Relaxed structures: Im-3m W(110) on P63/mmc YSF(0001)

8 cells of W(110) on 4 of YSF(0001), with [3-31] along [10-10]; the film is strained by +2.5% and −2.9% in the plane and +0.2% along its normal. The learned potential PET-MAD placed the film on the substrate, for up to three pairs of terminations. DFT then relaxed up to 6 Å on each side of the interface, with the rest of the substrate held and the rest of the film rigid, and the same atoms of each slab alone.

The interface (F24S24W48Y24), relaxed in r2SCAN+rVV10:
120
Lattice="-6.04 3.4872 0 -4.0266 -6.9743 0 0 0 51.84" pbc="T T F"
F -8.263 -4.506 6.701
F -6.25 -1.019 6.701
F -4.27 -6.831 6.772
F -2.257 -3.344 6.772
Y -8.291 -2.196 7.075
Y -6.278 1.291 7.075
S -8.064 -2.318 9.585
S -4 -2.343 9.644
S -1.987 1.145 9.644
S -6.051 1.169 9.585
Y -5.984 -3.523 11.018
Y -3.971 -0.036 11.018
Y -2.066 -3.457 11.101
Y -0.053 0.03 11.101
S -4.027 -4.65 12.503
S -6.04 -1.162 12.503
S -2.013 -1.162 12.503
S -4.027 2.325 12.503
Y -4.027 -4.65 15.238
F -6.04 -3.487 15.238
F -2.013 -3.487 15.238
F -8.053 -2.325 15.238
F -4.027 -2.325 15.238
Y -6.04 -1.162 15.238
Y -2.013 -1.162 15.238
F -4.027 0 15.238
F 0 0 15.238
F -6.04 1.162 15.238
F -2.013 1.162 15.238
Y -4.027 2.325 15.238
S -4.027 -4.65 17.973
S -6.04 -1.162 17.973
S -2.013 -1.162 17.973
S -4.027 2.325 17.973
Y -6.04 -3.487 19.415
Y -2.013 -3.487 19.415
Y -4.027 0 19.415
Y 0 0 19.415
S -8.053 -2.325 20.857
S -4.027 -2.325 20.857
S -6.04 1.162 20.857
S -2.013 1.162 20.857
F -4.027 -4.65 23.592
F -6.04 -3.487 23.592
F -2.013 -3.487 23.592
Y -8.053 -2.325 23.592
Y -4.027 -2.325 23.592
F -6.04 -1.162 23.592
F -2.013 -1.162 23.592
F -4.027 0 23.592
F 0 0 23.592
Y -6.04 1.162 23.592
Y -2.013 1.162 23.592
F -4.027 2.325 23.592
S -8.001 -2.337 26.294
S -4.042 -2.256 26.346
S -5.982 1.166 26.325
S -2.063 1.176 26.355
Y -4.016 -6.936 27.695
Y -8.046 0.009 27.677
Y -5.993 -3.489 27.804
Y -4.051 0.034 27.893
S -3.906 -4.66 29.239
S -6.123 -1.174 29.241
S -1.989 -1.165 29.204
S -8.093 -4.526 29.265
Y -8.066 -2.32 31.046
Y -6.833 1.719 31.557
F -9.878 -3.267 31.746
F -7.229 -0.482 31.892
F -6.607 -3.498 32.049
F -4.866 1.186 32.122
W -6.756 -3.383 34.166
W -9.566 -2.96 34.218
W -7.287 -0.723 34.186
W -5.004 1.396 34.236
W -3.985 -3.801 34.306
W -4.469 -1.213 34.308
W -2.241 0.971 34.313
W -1.767 -1.625 34.357
W -5.152 -4.9 36.441
W -7.914 -4.454 36.443
W -5.658 -2.279 36.433
W -8.392 -1.857 36.42
W -2.877 -2.737 36.469
W -0.584 -0.534 36.465
W -3.395 -0.098 36.459
W -6.151 0.33 36.451
W -4.009 -3.81 38.686
W -6.776 -3.372 38.684
W -9.544 -2.936 38.686
W -1.744 -1.626 38.694
W -4.511 -1.194 38.688
W -7.282 -0.763 38.688
W -2.243 0.99 38.688
W -5.016 1.42 38.691
W -5.141 -4.899 40.928
W -7.909 -4.463 40.928
W -2.876 -2.719 40.928
W -5.644 -2.283 40.928
W -8.413 -1.847 40.928
W -0.611 -0.54 40.928
W -3.379 -0.104 40.928
W -6.148 0.332 40.928
W -4.006 -3.808 43.16
W -6.774 -3.372 43.16
W -9.542 -2.936 43.16
W -1.741 -1.628 43.16
W -4.509 -1.192 43.16
W -7.277 -0.756 43.16
W -2.244 0.987 43.16
W -5.013 1.423 43.16
W -5.138 -4.896 45.312
W -7.906 -4.46 45.312
W -2.873 -2.717 45.312
W -5.641 -2.281 45.312
W -8.409 -1.845 45.312
W -0.608 -0.537 45.312
W -3.376 -0.101 45.312
W -6.144 0.334 45.312

The strained slab of Im-3m W(110) alone (W48), relaxed in r2SCAN+rVV10:
48
Lattice="-6.04 3.4872 0 -4.0266 -6.9743 0 0 0 25.6" pbc="T T F"
W -4.03 -4.147 7.265
W -6.798 -3.711 7.265
W -9.567 -3.275 7.266
W -1.765 -1.967 7.266
W -4.534 -1.531 7.265
W -7.302 -1.095 7.266
W -2.269 0.648 7.265
W -5.037 1.084 7.266
W -5.163 -5.237 9.435
W -2.898 -3.057 9.435
W -5.667 -2.621 9.435
W -8.435 -2.185 9.435
W -0.633 -0.878 9.435
W -3.402 -0.442 9.435
W -6.17 -0.006 9.435
W -3.905 2.173 9.435
W -4.031 -4.147 11.683
W -6.8 -3.711 11.683
W -9.568 -3.275 11.683
W -1.766 -1.968 11.683
W -4.534 -1.532 11.683
W -7.303 -1.096 11.683
W -2.269 0.648 11.683
W -5.038 1.084 11.683
W -5.164 -5.237 13.922
W -2.899 -3.057 13.922
W -5.667 -2.622 13.922
W -8.436 -2.186 13.922
W -0.634 -0.878 13.922
W -3.402 -0.442 13.922
W -6.171 -0.006 13.922
W -3.906 2.173 13.922
W -4.029 -4.146 16.154
W -6.797 -3.71 16.154
W -9.566 -3.274 16.154
W -1.764 -1.966 16.154
W -4.532 -1.53 16.154
W -7.301 -1.094 16.154
W -2.267 0.649 16.154
W -5.036 1.085 16.154
W -5.161 -5.234 18.306
W -2.896 -3.055 18.306
W -5.664 -2.619 18.306
W -8.432 -2.183 18.306
W -0.631 -0.875 18.306
W -3.399 -0.44 18.306
W -6.167 -0.004 18.306
W -3.902 2.176 18.306
